Relaxed structures from a DFT study of interstitial H in amorphous In-Ga-Zn oxide (In:Ga:Zn = 1:3:6)

They can include metastable forms and reference structures, such as a clean host or a free molecule. Learned potentials proposed many of the starting structures, and made any amorphous part.

A periodic cell (Ga21HIn7O84Zn42, charge +1), relaxed in r2SCAN:
155
Lattice="12.533 0 0 0 12.533 0 0 0 12.533" pbc="T T T"
Zn 12.188 8.658 0.08
Zn 10.75 2.544 0.159
Ga 12.313 5.5 0.201
Ga 5.711 9.795 0.206
O 1.573 5.051 0.336
Zn 8.136 0.589 0.401
Zn 9.776 10.316 0.436
In 8.279 4.452 0.584
Zn 2.685 11.072 0.568
O 6.227 4.907 0.773
O 3.744 7.478 0.872
O 11.669 10.417 0.908
O 8.15 9.435 0.953
O 11.381 4.179 1.075
O 11.265 1.027 1.244
O 8.407 2.461 1.245
O 11.979 7.048 1.228
Zn 4.756 0.933 1.538
Zn 2.639 6.053 1.523
O 1.869 9.663 1.62
O 6.676 0.267 1.733
O 3.079 12.505 1.84
O 5.134 10.022 1.926
O 8.809 5.638 2.255
Zn 10.361 6.698 2.255
Zn 5.442 4.207 2.353
Zn 0.251 10.361 2.482
In 3.458 8.834 2.639
Zn 7.255 1.875 2.717
Zn 8.06 8.849 2.749
O 5.084 2.392 2.795
Zn 12.016 4.068 2.908
O 3.959 5.31 2.9
Zn 6.036 11.419 2.933
Ga 11.417 0.787 3.016
Zn 0.248 7.385 3.078
O 9.924 8.397 3.112
O 2.06 6.978 3.229
O 0.308 12.173 3.247
Ga 2.147 12.366 3.407
O 9.77 0.266 3.678
O 11.59 5.889 3.669
O 1.243 4.013 3.808
O 11.404 2.439 3.919
Ga 8.082 5.844 3.946
O 7.502 10.443 3.882
O 6.496 4.899 4.012
Zn 5.291 6.468 4.046
O 7.259 7.528 3.959
O 12.523 9.134 3.976
Ga 2.467 5.313 4.058
O 5.06 0.106 4.349
Ga 4.229 1.803 4.341
O 4.532 8.255 4.292
O 2.439 1.372 4.392
O 2.601 10.816 4.364
Ga 8.956 11.426 4.509
O 7.634 2.125 4.551
Ga 10.781 8.879 4.618
Zn 9.548 2.093 4.668
Zn 0.838 2.483 4.909
Zn 6.525 3.434 5.391
O 9.267 5.384 5.374
Ga 11.12 5.846 5.436
In 6.426 8.965 5.354
Zn 1.268 9.792 5.362
O 10.092 10.333 5.483
Zn 6.4 0.022 5.719
O 4.642 3.003 5.681
O 3.188 5.611 5.709
Zn 3.855 11.44 5.674
O 11.129 7.621 5.928
Zn 3.639 7.553 6.027
O 8.268 12.124 6.074
O 5.538 10.699 6.211
O 0.024 1.284 6.319
O 5.562 7.202 6.354
O 11.87 4.626 6.517
O 2.155 8.525 6.527
O 9.5 2.659 6.641
Ga 3.598 4.111 6.736
O 7.105 4.499 6.938
O 7.795 9.32 6.943
Ga 8.94 4.421 6.99
O 0.225 10.476 6.951
O 3.432 0.228 7.052
Zn 11.419 2.733 7.107
O 2.003 3.29 7.069
Zn 1.898 1.354 7.282
Ga 9.228 10.686 7.293
Ga 12.185 12.209 7.301
O 6.332 1.11 7.381
Zn 11.651 8.75 7.358
Ga 6.084 5.923 7.493
In 8.434 0.952 7.674
O 10.417 12.197 7.806
Zn 0.742 4.59 7.911
Zn 6.44 10.54 7.949
O 4.558 5.016 8.127
Ga 4.728 0.811 8.184
Zn 1.646 9.211 8.169
O 10.048 9.302 8.32
Zn 8.353 8.28 8.464
O 0.77 0.408 8.679
O 9.441 5.075 8.673
O 7.995 11.503 8.678
O 12.015 3.349 8.871
O 7.039 6.723 8.911
O 4.132 2.378 8.998
O 12.514 8.316 9.042
O 5.189 9.558 8.968
O 1.592 5.791 9.166
O 9.281 1.688 9.355
Zn 3.448 5.995 9.507
H 3.304 2.323 9.565
O 2.33 10.234 9.553
O 4.722 12.27 9.728
Zn 5.197 3.758 9.789
Ga 8.043 5.432 9.84
Zn 10.42 0.203 9.938
Zn 0.332 1.974 9.898
O 7.074 3.867 9.959
Zn 10.78 4.293 10.011
Zn 11.02 9.443 10.012
Ga 4.059 10.52 9.98
Zn 1.024 11.511 9.992
Ga 0.471 6.906 10.128
Zn 5.967 8.214 10.064
O 7.879 9.023 10.193
O 11.664 11.225 10.4
Ga 8.216 2.522 10.547
O 4.2 7.384 10.54
O 2.056 2.46 10.639
Zn 8.054 10.982 10.577
O 11.821 5.702 10.954
O 4.137 4.752 11.061
O 11.527 1.417 11.159
Ga 5.667 0.249 11.263
O 7.165 1.266 11.291
O 9.487 3.557 11.445
Zn 2.391 4.08 11.498
O 8.32 6.011 11.556
O 1.091 7.888 11.562
O 10.397 8.734 11.698
O 6.433 11.163 11.724
Zn 2.621 1.053 11.773
Zn 2.913 8.354 11.777
O 3.948 10.096 11.838
O 9.317 11.908 11.884
O 1.478 12.088 11.881
In 8.413 8.025 11.95
O 6.236 8.097 12.143
O 4.431 1.173 12.202
In 5.106 6.293 12.263
In 11.912 12.225 12.339

A periodic cell (Ga21HIn7O84Zn42, charge +1), relaxed in HSE06:
155
Lattice="12.533 0 0 0 12.533 0 0 0 12.533" pbc="T T T"
Zn 12.166 8.639 0.077
Zn 10.739 2.541 0.169
Ga 12.319 5.492 0.201
Ga 5.682 9.792 0.187
O 1.575 5.051 0.333
Zn 8.116 0.592 0.385
Zn 9.791 10.323 0.386
In 8.259 4.458 0.576
Zn 2.697 11.076 0.585
O 6.217 4.921 0.758
O 3.745 7.464 0.86
O 8.197 9.407 0.945
O 11.68 10.415 0.899
O 11.406 4.164 1.074
O 11.205 0.988 1.241
O 8.389 2.476 1.225
O 11.981 7.034 1.231
Zn 4.76 0.949 1.543
Zn 2.638 6.045 1.527
O 1.899 9.668 1.648
O 6.675 0.266 1.734
O 5.133 10.015 1.912
O 3.092 12.509 1.853
O 8.808 5.624 2.248
Zn 5.436 4.223 2.348
Zn 10.371 6.671 2.267
Zn 0.262 10.359 2.48
In 3.481 8.803 2.613
Zn 7.26 1.876 2.71
Zn 8.082 8.85 2.748
O 5.09 2.405 2.796
Zn 12.029 4.06 2.911
O 3.957 5.316 2.905
Zn 6.045 11.409 2.925
Ga 11.409 0.776 3.008
Zn 0.247 7.382 3.089
O 9.923 8.354 3.143
O 2.057 6.966 3.224
O 0.32 12.188 3.204
Ga 2.153 12.374 3.41
O 9.787 0.251 3.709
O 11.599 5.877 3.682
O 1.254 4.01 3.809
O 11.419 2.421 3.909
Ga 8.086 5.848 3.938
O 7.512 10.44 3.877
O 6.507 4.904 3.998
O 7.258 7.527 3.957
O 12.515 9.136 3.976
Ga 2.469 5.31 4.057
Zn 5.299 6.466 4.062
Ga 4.237 1.809 4.338
O 4.531 8.255 4.277
O 5.071 0.119 4.351
O 2.45 1.383 4.381
O 2.578 10.857 4.402
O 7.649 2.137 4.538
Ga 8.956 11.416 4.522
Ga 10.782 8.869 4.626
Zn 9.559 2.072 4.688
Zn 0.833 2.462 4.887
In 6.431 8.956 5.345
Zn 6.532 3.441 5.375
O 9.267 5.387 5.374
Ga 11.117 5.843 5.443
Zn 1.26 9.803 5.368
O 10.083 10.316 5.487
Zn 6.401 0.023 5.73
O 4.647 3.012 5.673
O 3.186 5.61 5.703
Zn 3.862 11.461 5.68
O 11.142 7.615 5.93
Zn 3.627 7.559 6.005
O 8.271 12.123 6.078
O 5.543 10.687 6.186
O 0.025 1.284 6.333
O 5.56 7.196 6.334
O 11.863 4.631 6.527
O 2.163 8.546 6.53
O 9.499 2.656 6.655
Ga 3.602 4.114 6.727
O 7.109 4.509 6.924
O 7.792 9.31 6.93
Ga 8.938 4.418 6.987
O 0.21 10.483 6.961
O 3.443 0.246 7.062
Zn 11.421 2.741 7.12
O 2.022 3.296 7.091
Zn 1.895 1.357 7.291
Ga 9.227 10.681 7.296
Ga 12.174 12.214 7.319
O 6.343 1.092 7.401
Zn 11.641 8.75 7.362
Ga 6.085 5.924 7.479
In 8.442 0.932 7.687
O 10.408 12.19 7.811
Zn 0.747 4.586 7.917
Zn 6.438 10.526 7.924
O 4.562 5.021 8.117
Ga 4.734 0.82 8.195
Zn 1.629 9.224 8.169
O 10.041 9.3 8.32
Zn 8.351 8.279 8.456
O 0.761 0.414 8.687
O 9.428 5.078 8.669
O 7.99 11.487 8.667
O 12.014 3.356 8.884
O 7.034 6.718 8.898
O 4.139 2.374 9.024
O 12.514 8.314 9.04
O 5.193 9.576 8.978
O 1.591 5.807 9.167
O 9.262 1.67 9.367
Zn 3.451 5.996 9.498
O 2.333 10.259 9.537
H 3.31 2.326 9.578
O 4.717 12.278 9.734
Zn 5.197 3.768 9.791
Ga 8.035 5.434 9.835
Zn 0.324 1.978 9.911
Zn 10.386 0.192 10.009
O 7.074 3.872 9.954
Zn 10.773 4.312 10.009
Zn 11.032 9.452 10.003
Ga 4.054 10.533 9.975
Zn 1.027 11.524 10.004
Ga 0.47 6.91 10.131
Zn 5.963 8.215 10.055
O 7.872 9.006 10.189
O 11.672 11.227 10.43
Ga 8.209 2.528 10.546
O 4.204 7.383 10.536
O 2.053 2.465 10.649
Zn 8.012 10.964 10.564
O 11.827 5.707 10.959
O 4.141 4.769 11.059
O 11.535 1.41 11.185
Ga 5.657 0.257 11.263
O 7.146 1.281 11.285
O 9.474 3.564 11.443
Zn 2.405 4.086 11.499
O 8.31 6.018 11.548
O 1.087 7.897 11.555
O 10.392 8.725 11.677
O 6.41 11.167 11.726
Zn 2.619 1.073 11.789
Zn 2.912 8.345 11.767
O 3.935 10.094 11.828
O 9.286 11.903 11.843
In 8.411 8.025 11.94
O 1.49 12.096 11.897
O 6.233 8.104 12.14
O 4.429 1.171 12.21
In 5.11 6.305 12.252
In 11.949 12.229 12.357

A periodic cell (Ga21HIn7O84Zn42, charge -1), relaxed in r2SCAN:
155
Lattice="12.533 0 0 0 12.533 0 0 0 12.533" pbc="T T T"
Zn 12.154 8.624 0.065
Ga 5.633 9.87 0.14
Zn 10.647 2.555 0.212
Ga 12.347 5.47 0.219
Zn 8.18 0.574 0.432
O 1.603 5.026 0.394
Zn 9.77 10.246 0.523
Zn 2.588 11.1 0.55
In 8.256 4.49 0.568
O 6.212 4.955 0.787
O 3.712 7.456 0.863
O 11.667 10.387 0.889
O 8.131 9.402 0.978
O 11.39 4.175 1.104
O 11.317 1.049 1.226
O 8.512 2.51 1.247
O 11.987 7.031 1.237
Zn 4.761 0.953 1.334
Zn 2.662 6.021 1.592
O 1.874 9.654 1.641
O 6.676 0.288 1.684
O 3.151 12.465 1.812
O 5.168 10.003 1.904
O 8.781 5.675 2.254
Zn 10.366 6.689 2.255
Zn 5.478 4.267 2.411
Zn 0.249 10.364 2.462
Zn 7.227 1.919 2.626
O 5.092 2.406 2.635
In 3.489 8.822 2.612
Zn 8.02 8.841 2.775
Zn 12.065 4.048 2.933
Zn 6.018 11.445 2.872
Ga 11.465 0.805 3.002
O 3.986 5.339 2.971
Zn 0.278 7.375 3.074
O 9.917 8.409 3.089
O 0.342 12.17 3.216
O 2.081 6.968 3.293
Ga 2.183 12.371 3.361
O 9.802 0.234 3.596
O 11.597 5.892 3.665
O 11.387 2.448 3.896
O 1.268 4.032 3.852
O 7.487 10.479 3.874
Ga 8.069 5.861 3.96
O 7.252 7.556 4.016
O 0.005 9.137 3.962
O 6.504 4.904 4.063
Zn 5.327 6.506 4.138
Ga 4.263 1.838 4.207
Ga 2.515 5.304 4.155
O 5.08 0.132 4.262
O 2.485 1.403 4.276
O 4.525 8.304 4.31
O 7.685 2.203 4.422
O 2.614 10.864 4.396
Zn 9.563 2.165 4.546
Ga 8.992 11.425 4.463
Ga 10.793 8.884 4.588
Zn 1.065 2.549 5.08
O 9.269 5.437 5.375
Ga 11.121 5.873 5.427
In 6.392 9.066 5.407
Zn 1.291 9.808 5.355
O 4.601 3.076 5.52
Zn 6.54 3.325 5.492
O 10.099 10.327 5.46
Zn 6.473 0.029 5.571
Zn 3.863 11.549 5.677
O 3.204 5.551 5.819
O 11.142 7.646 5.912
Zn 3.613 7.492 6.037
O 8.314 12.139 6.027
O 0.069 1.287 6.315
O 5.566 7.272 6.345
O 5.553 10.837 6.266
O 11.832 4.66 6.531
O 2.129 8.492 6.506
O 9.519 2.719 6.567
O 6.487 1.48 6.923
O 1.918 3.276 6.924
Ga 3.665 3.969 6.895
O 7.106 4.559 6.938
O 0.229 10.477 6.936
O 3.517 0.346 7.031
Zn 11.438 2.728 7.035
Ga 8.945 4.459 6.979
O 7.748 9.416 6.957
Zn 11.605 8.814 7.338
Ga 9.185 10.729 7.274
Ga 12.233 12.231 7.262
Zn 1.989 1.403 7.532
Ga 6.089 5.992 7.486
In 8.453 1.039 7.568
O 10.452 12.26 7.733
Ga 4.929 1.165 7.894
Zn 0.737 4.585 7.879
O 4.551 5.211 8.142
Zn 6.298 10.904 8.123
Zn 1.601 9.042 8.178
O 10.004 9.335 8.293
O 4.142 2.715 8.414
Zn 8.275 8.356 8.445
O 0.771 0.364 8.722
O 9.409 5.083 8.683
O 8.097 11.587 8.674
O 11.998 3.33 8.831
O 7.035 6.793 8.905
O 12.388 8.239 9.032
O 1.556 5.829 9.101
O 5.055 9.794 9.072
O 5.602 0.106 9.219
O 9.229 1.761 9.284
Zn 3.395 6.022 9.52
Zn 5.086 3.766 9.684
O 2.128 9.914 9.708
Zn 10.419 0.242 9.759
Ga 7.984 5.45 9.82
Zn 0.25 1.979 9.95
O 6.997 3.893 9.964
Zn 10.763 4.269 9.984
Zn 5.868 8.372 10.046
Zn 10.941 9.404 10.004
Ga 3.788 10.647 10.034
Zn 0.934 11.378 9.983
Ga 0.413 6.863 10.121
H 3.351 12.184 10.071
O 7.83 9.094 10.182
O 11.552 11.206 10.341
Ga 8.201 2.574 10.522
O 4.177 7.406 10.531
Zn 8.095 11.027 10.589
O 1.888 2.444 10.766
Ga 5.789 0.333 11.019
O 11.824 5.633 10.972
O 11.361 1.403 11.11
O 4.112 4.748 11.054
Zn 2.669 0.864 11.386
O 7.244 1.361 11.422
O 9.467 3.613 11.424
O 8.246 6.04 11.539
Zn 2.431 3.989 11.582
O 1.043 7.799 11.579
O 6.391 11.206 11.633
O 10.352 8.688 11.698
Zn 2.853 8.349 11.752
In 8.337 8.055 11.925
O 3.863 10.087 11.877
O 1.358 12.035 11.858
O 4.45 1.09 11.986
O 9.324 11.847 11.989
O 6.178 8.158 12.106
In 5.089 6.314 12.229
In 11.786 12.217 12.279

A periodic cell (Ga21HIn7O84Zn42, charge -1), relaxed in HSE06:
155
Lattice="12.533 0 0 0 12.533 0 0 0 12.533" pbc="T T T"
Zn 12.127 8.608 0.066
Ga 5.612 9.866 0.128
Zn 10.638 2.554 0.22
Ga 12.353 5.464 0.22
Zn 8.15 0.572 0.402
O 1.606 5.032 0.392
Zn 9.775 10.266 0.454
In 8.239 4.5 0.557
Zn 2.604 11.101 0.571
O 6.205 4.969 0.771
O 3.713 7.444 0.86
O 11.669 10.39 0.88
O 8.169 9.381 0.97
O 11.416 4.161 1.103
O 11.261 1.015 1.228
O 8.492 2.526 1.219
O 11.99 7.018 1.241
Zn 4.766 0.966 1.338
Zn 2.659 6.018 1.601
O 6.679 0.286 1.685
O 1.899 9.659 1.672
O 3.164 12.472 1.826
O 5.167 10.001 1.893
O 8.783 5.662 2.244
Zn 10.376 6.663 2.268
Zn 5.473 4.279 2.402
Zn 0.255 10.364 2.459
Zn 7.239 1.92 2.619
O 5.104 2.415 2.638
In 3.51 8.801 2.594
Zn 8.043 8.843 2.774
Zn 12.075 4.037 2.941
Zn 6.029 11.438 2.866
Ga 11.462 0.799 2.999
O 3.988 5.344 2.975
Zn 0.278 7.371 3.087
O 9.916 8.367 3.119
O 0.354 12.184 3.176
O 2.079 6.956 3.294
Ga 2.188 12.383 3.367
O 9.821 0.221 3.629
O 11.607 5.881 3.677
O 11.393 2.435 3.889
O 1.282 4.029 3.852
Ga 8.075 5.865 3.95
O 7.499 10.477 3.872
O 6.517 4.907 4.047
O 7.251 7.553 4.008
O 12.53 9.139 3.96
Zn 5.338 6.505 4.147
Ga 4.278 1.838 4.206
Ga 2.521 5.301 4.155
O 5.096 0.137 4.262
O 2.501 1.413 4.271
O 4.526 8.306 4.296
O 7.697 2.205 4.414
O 2.591 10.904 4.429
Ga 8.998 11.413 4.476
Zn 9.573 2.138 4.569
Ga 10.795 8.873 4.595
Zn 1.085 2.549 5.087
O 9.27 5.437 5.373
Ga 11.12 5.869 5.433
In 6.399 9.056 5.402
Zn 1.281 9.82 5.362
O 4.615 3.07 5.523
Zn 6.551 3.335 5.47
O 10.098 10.312 5.464
Zn 6.482 0.027 5.578
Zn 3.875 11.56 5.68
O 3.21 5.547 5.813
O 11.153 7.638 5.913
Zn 3.603 7.495 6.018
O 8.327 12.136 6.032
O 5.563 10.823 6.25
O 0.068 1.283 6.332
O 5.566 7.265 6.324
O 11.835 4.661 6.533
O 2.142 8.517 6.508
O 9.518 2.715 6.583
O 6.506 1.463 6.936
O 1.929 3.275 6.929
Ga 3.675 3.964 6.891
O 7.109 4.567 6.923
O 7.761 9.395 6.931
O 0.212 10.482 6.948
O 3.531 0.358 7.033
Zn 11.441 2.734 7.049
Ga 8.941 4.456 6.974
Zn 11.581 8.814 7.341
Ga 9.172 10.722 7.276
Ga 12.217 12.234 7.286
Zn 1.986 1.389 7.522
Ga 6.088 5.993 7.473
In 8.461 1.022 7.58
O 10.441 12.25 7.761
Ga 4.939 1.178 7.891
Zn 0.743 4.583 7.884
O 4.553 5.22 8.132
Zn 6.267 10.914 8.114
Zn 1.576 9.055 8.172
O 9.992 9.341 8.303
O 4.165 2.729 8.407
Zn 8.265 8.358 8.438
O 0.768 0.37 8.729
O 9.401 5.086 8.675
O 8.072 11.572 8.658
O 11.997 3.34 8.843
O 7.033 6.785 8.891
O 12.385 8.234 9.025
O 1.555 5.841 9.104
O 5.049 9.798 9.081
O 5.585 0.113 9.22
O 9.208 1.736 9.301
Zn 3.398 6.02 9.514
Zn 5.093 3.782 9.684
O 2.126 9.929 9.694
Zn 10.388 0.222 9.821
Ga 7.983 5.454 9.814
Zn 0.241 1.983 9.958
O 7.004 3.901 9.955
Zn 10.758 4.29 9.984
Zn 5.859 8.369 10.044
Zn 10.956 9.414 9.998
Ga 3.78 10.642 10.04
Zn 0.947 11.395 9.997
Ga 0.412 6.868 10.122
H 3.363 12.187 10.076
O 7.812 9.076 10.18
O 11.57 11.207 10.375
Ga 8.194 2.58 10.521
O 4.177 7.401 10.536
Zn 8.042 11.011 10.569
O 1.873 2.455 10.784
Ga 5.768 0.341 11.014
O 11.829 5.641 10.977
O 11.369 1.397 11.132
O 4.117 4.759 11.054
Zn 2.665 0.888 11.407
O 7.213 1.38 11.41
O 9.455 3.622 11.418
O 8.245 6.049 11.531
Zn 2.444 3.993 11.589
O 1.033 7.813 11.571
O 6.357 11.211 11.63
O 10.343 8.685 11.679
Zn 2.847 8.337 11.752
In 8.332 8.055 11.917
O 3.849 10.078 11.877
O 9.287 11.852 11.928
O 1.376 12.043 11.879
O 4.447 1.102 11.992
O 6.175 8.161 12.11
In 5.088 6.324 12.223
In 11.829 12.226 12.296

A periodic cell (Ga21HIn7O84Zn42, charge +1), relaxed in r2SCAN:
155
Lattice="12.533 0 0 0 12.533 0 0 0 12.533" pbc="T T T"
Zn 12.181 8.662 0.108
Ga 5.719 9.714 0.231
Zn 10.631 2.47 0.272
Ga 12.132 5.493 0.282
Zn 8.096 0.519 0.41
O 1.37 5 0.419
Zn 9.798 10.324 0.4
Zn 2.709 11.188 0.516
In 8.306 4.425 0.627
O 6.236 4.808 0.79
O 3.719 7.402 0.882
O 8.18 9.417 0.942
O 11.657 10.391 0.945
O 8.441 2.415 1.247
O 11.184 4.176 1.151
O 11.086 0.883 1.282
O 11.87 7.065 1.273
Zn 4.69 1.024 1.455
Zn 2.549 6.012 1.48
O 1.901 9.72 1.618
O 6.624 0.266 1.727
O 5.208 9.903 1.971
O 3.293 12.334 1.991
O 8.747 5.638 2.303
Zn 10.278 6.724 2.324
Zn 5.409 4.207 2.386
Zn 0.271 10.323 2.495
In 3.447 8.807 2.591
Zn 7.25 1.836 2.702
Zn 7.985 8.887 2.744
O 5.06 2.387 2.804
Zn 11.942 4.062 2.944
O 3.914 5.303 2.899
Zn 5.911 11.449 2.929
Ga 11.373 0.711 3.037
Zn 0.181 7.364 3.117
O 1.99 6.943 3.193
O 9.826 8.386 3.197
O 0.337 12.176 3.188
Ga 2.178 12.31 3.426
O 11.52 5.871 3.726
O 9.754 0.23 3.773
O 1.175 3.978 3.834
O 11.385 2.382 3.92
O 7.42 10.457 3.897
Ga 2.4 5.292 4.025
Ga 8.033 5.885 3.984
Zn 5.237 6.507 4.019
O 7.179 7.549 3.952
O 12.475 9.123 4.001
O 6.447 4.937 4.051
Ga 4.202 1.784 4.338
O 4.451 8.273 4.306
O 5.059 0.118 4.425
O 2.417 1.35 4.389
O 7.632 2.152 4.525
O 2.553 10.819 4.481
Ga 8.876 11.401 4.552
Zn 9.534 2.042 4.712
Ga 10.736 8.873 4.662
Zn 0.756 2.36 4.814
Zn 6.487 3.435 5.311
O 9.199 5.396 5.444
In 6.38 9.005 5.356
Zn 1.224 9.756 5.402
Ga 11.083 5.838 5.503
O 10.028 10.315 5.516
O 4.607 3.011 5.675
O 3.074 5.607 5.694
Zn 3.835 11.446 5.739
Zn 6.363 0.085 5.813
Zn 3.574 7.544 6.004
O 11.098 7.614 5.968
O 8.195 12.127 6.102
O 5.525 7.205 6.308
O 5.517 10.722 6.288
O 0.037 1.274 6.354
O 11.856 4.643 6.605
O 2.062 8.442 6.558
O 9.506 2.632 6.673
Ga 3.531 4.129 6.693
O 7.039 4.395 7.016
Ga 8.931 4.38 7.024
O 7.77 9.27 6.958
O 0.199 10.446 6.999
O 3.462 0.277 7.091
Zn 11.436 2.72 7.143
Zn 1.887 1.346 7.316
Ga 9.211 10.624 7.318
O 2.067 3.294 7.354
Zn 11.655 8.712 7.405
Ga 12.164 12.181 7.366
O 6.383 1.284 7.483
Ga 6.075 5.982 7.467
In 8.521 0.871 7.734
O 10.382 12.143 7.77
Zn 0.703 4.564 8.04
O 4.598 4.974 8.029
Zn 6.404 10.453 8.014
Zn 1.645 9.21 8.191
Ga 4.722 0.781 8.291
Zn 5.984 3.243 8.398
O 10.044 9.26 8.359
Zn 8.356 8.236 8.485
O 0.766 0.389 8.704
O 9.435 5.056 8.681
O 7.964 11.444 8.686
O 11.984 3.29 8.932
O 7.05 6.676 8.895
O 5.15 9.407 8.977
O 4.461 2.365 9.143
O 0.004 8.252 9.071
O 9.319 1.622 9.433
H 2.365 2.87 9.493
O 1.631 5.62 9.464
O 2.34 10.236 9.548
Zn 3.64 5.703 9.57
O 4.875 12.106 9.691
O 7.098 3.797 9.893
Ga 8.03 5.379 9.86
Zn 0.274 1.862 9.975
Zn 11.049 9.479 10.031
Ga 4.07 10.433 9.996
Zn 10.744 4.237 10.053
Zn 5.952 8.118 10.12
Zn 1.107 11.566 10.094
Zn 10.348 0.155 10.211
Ga 0.455 6.891 10.21
O 7.842 8.959 10.21
O 2.013 2.716 10.39
O 11.684 11.242 10.451
Ga 8.208 2.479 10.582
O 4.222 7.208 10.576
Zn 8.002 10.909 10.578
Zn 4.123 2.692 11.04
O 11.773 5.674 10.996
Ga 5.667 0.172 11.28
O 7.159 1.217 11.305
O 11.535 1.421 11.297
Zn 1.949 4.466 11.251
O 3.949 4.601 11.276
O 9.464 3.529 11.471
O 8.303 5.968 11.57
O 1.094 7.86 11.631
O 10.402 8.712 11.687
Zn 2.935 8.294 11.782
O 3.968 10.011 11.849
O 6.433 11.109 11.786
O 9.249 11.865 11.837
O 1.52 12.098 11.899
In 8.424 7.986 11.967
O 4.42 1.178 12.119
O 6.238 8.005 12.189
In 5.086 6.178 12.306
In 12.095 12.231 12.446

A periodic cell (Ga21HIn7O84Zn42, charge +1), relaxed in HSE06:
155
Lattice="12.533 0 0 0 12.533 0 0 0 12.533" pbc="T T T"
Zn 12.163 8.645 0.107
Ga 5.688 9.713 0.213
Zn 10.623 2.475 0.286
Ga 12.142 5.488 0.284
Zn 8.081 0.518 0.405
O 1.375 5.004 0.417
Zn 9.811 10.313 0.38
Zn 2.702 11.19 0.531
In 8.282 4.433 0.615
O 6.224 4.825 0.781
O 3.72 7.391 0.875
O 8.219 9.378 0.943
O 11.668 10.388 0.939
O 8.43 2.431 1.223
O 11.211 4.169 1.154
O 11.062 0.862 1.281
O 11.873 7.052 1.277
Zn 4.683 1.037 1.459
Zn 2.551 6.004 1.491
O 1.924 9.722 1.648
O 6.621 0.269 1.73
O 5.204 9.901 1.955
O 3.297 12.34 1.997
O 8.745 5.622 2.294
Zn 10.289 6.692 2.335
Zn 5.399 4.219 2.381
Zn 0.279 10.325 2.496
In 3.468 8.787 2.572
Zn 7.253 1.844 2.691
Zn 8.003 8.883 2.749
O 5.065 2.397 2.806
O 3.91 5.306 2.907
Zn 5.92 11.443 2.922
Ga 11.372 0.702 3.03
Zn 11.959 4.051 2.95
Zn 0.181 7.361 3.127
O 1.986 6.93 3.195
O 9.822 8.338 3.226
O 0.348 12.188 3.159
Ga 2.183 12.317 3.427
O 11.53 5.858 3.738
O 9.771 0.213 3.789
O 1.188 3.972 3.838
O 11.399 2.365 3.913
O 7.427 10.452 3.896
O 6.453 4.943 4.039
Ga 2.402 5.289 4.03
Ga 8.037 5.886 3.975
Zn 5.243 6.506 4.033
O 7.179 7.545 3.957
O 12.465 9.124 4
Ga 4.213 1.787 4.338
O 4.448 8.272 4.292
O 5.068 0.126 4.431
O 2.431 1.358 4.378
O 7.657 2.186 4.499
O 2.531 10.855 4.512
Ga 8.876 11.396 4.561
Zn 9.545 2.027 4.723
Ga 10.736 8.861 4.667
Zn 0.764 2.344 4.805
Zn 6.494 3.442 5.295
O 9.198 5.399 5.444
In 6.385 8.995 5.351
Zn 1.216 9.763 5.406
Ga 11.08 5.835 5.508
O 10.013 10.296 5.514
O 4.614 3.015 5.673
O 3.074 5.601 5.695
Zn 6.355 0.064 5.833
Zn 3.834 11.461 5.75
Zn 3.564 7.546 5.989
O 11.111 7.608 5.969
O 8.194 12.133 6.098
O 5.525 7.202 6.295
O 5.514 10.704 6.273
O 0.043 1.276 6.366
O 11.85 4.647 6.613
O 2.073 8.464 6.562
O 9.505 2.631 6.683
Ga 3.538 4.127 6.692
O 7.04 4.402 7.008
Ga 8.929 4.377 7.018
O 7.768 9.265 6.95
O 0.188 10.451 7.005
O 3.469 0.288 7.107
Zn 11.435 2.725 7.152
Zn 1.885 1.346 7.337
Ga 9.213 10.619 7.316
O 2.081 3.298 7.367
Zn 11.649 8.708 7.409
Ga 12.159 12.185 7.372
O 6.392 1.273 7.497
Ga 6.074 5.982 7.457
In 8.527 0.853 7.74
O 10.376 12.139 7.74
Zn 0.708 4.558 8.043
O 4.6 4.983 8.02
Zn 6.406 10.438 7.997
Zn 1.629 9.224 8.193
Ga 4.726 0.79 8.302
Zn 5.995 3.241 8.39
O 10.041 9.26 8.357
Zn 8.356 8.236 8.479
O 0.748 0.394 8.714
O 9.423 5.06 8.675
O 7.965 11.433 8.675
O 11.981 3.299 8.942
O 7.047 6.671 8.883
O 5.152 9.428 8.992
O 4.469 2.376 9.139
O 0.004 8.248 9.069
O 9.308 1.606 9.435
H 2.356 2.881 9.491
O 1.629 5.628 9.469
O 2.342 10.267 9.53
Zn 3.639 5.698 9.568
O 4.867 12.123 9.703
O 7.107 3.793 9.884
Ga 8.021 5.379 9.854
Zn 0.264 1.871 9.986
Zn 10.738 4.26 10.05
Zn 11.051 9.484 10.026
Ga 4.064 10.452 9.994
Zn 5.949 8.121 10.112
Zn 1.1 11.573 10.108
Ga 0.456 6.895 10.213
O 7.84 8.949 10.206
Zn 10.335 0.162 10.261
O 2.012 2.723 10.386
O 11.678 11.246 10.47
Ga 8.212 2.48 10.58
O 4.229 7.202 10.573
Zn 7.976 10.901 10.572
Zn 4.119 2.7 11.03
O 11.78 5.681 11.003
Ga 5.666 0.183 11.286
O 7.163 1.215 11.295
O 11.537 1.422 11.318
Zn 1.954 4.471 11.251
O 3.949 4.611 11.278
O 9.454 3.541 11.467
O 8.291 5.975 11.56
O 1.091 7.87 11.623
O 10.398 8.7 11.671
Zn 2.937 8.283 11.773
O 3.953 10.011 11.84
O 6.413 11.11 11.787
O 9.228 11.849 11.833
O 1.51 12.1 11.916
In 8.42 7.986 11.956
O 4.438 1.202 12.123
O 6.232 8.014 12.182
In 5.086 6.187 12.295
In 12.101 12.235 12.46
